Crystal record: BeAg2PbTe4 (Ama2)

This crystal was modelled from BeAg2SnTe4 (I-42m; itself a constructed crystal) by rearranging the Be and Ag atoms into a pattern of space group Ama2, then replacing Sn by Pb.

The geometry is from r2SCAN (VASP, 500 eV cutoff) under symmetry constraints. Values from PBEsol (GPAW) and the machine-learned potential PET-MAD-S 1.6 follow a separate relaxation.

Computing times, on virtual CPUs of a shared AMD EPYC server
Method | k-points | One run
r2SCAN (VASP) | 4×4×4 | not given
r2SCAN (GPAW) | 4×4×4 | 7.4 min on 8 CPUs
PBEsol (GPAW) | 4×4×4 | 3 min on 8 CPUs
TASK (VASP) | 4×4×4 | not given
PET-MAD-S 1.6 | n/a | under 1 s on 1 CPU
One run is the wall time to compute the 16-atom cell from scratch, at fixed geometry with those k-points, plus any analysis of its bands, orbitals and charges, which differs between methods.

The density of states is a broadened average over interpolated bands, and can be 20% or more from the value at the Fermi level itself.

data_BeAg2PbTe4
_symmetry_space_group_name_H-M 'Ama2'
_symmetry_Int_Tables_number 40
_cell_length_a 8.813
_cell_length_b 8.987
_cell_length_c 12.703
_cell_angle_alpha 90
_cell_angle_beta 90
_cell_angle_gamma 90
loop_
_atom_site_label
_atom_site_fract_x
_atom_site_fract_y
_atom_site_fract_z
Ag1 0.75 0.2379 0.2479
Be1 0 0 0.5021
Ag2 0 0 0.0064
Pb1 0.25 0.2707 0.2518
Te1 0.75 0.0028 0.3924
Te2 0.25 0.0277 0.8841
Te3 0.0105 0.2299 0.6077

Property | r2SCAN | PBEsol | PET-MAD-S 1.6
Formation energy (eV/atom) | −0.154 | −0.055 | −0.177
Volume per atom (Å³) | 31.44 | 30.27 | 31.58
Bulk modulus (GPa) | n/a | n/a | 41
Density of states within 0.4 eV of E_F (states/eV per atom) | 0.41 | 0.43 | n/a

It has no band gap in r2SCAN, and the states at the Fermi level are mainly Te p.

At 0 K, PET-MAD-S 1.6 finds no imaginary vibration at the zone centre.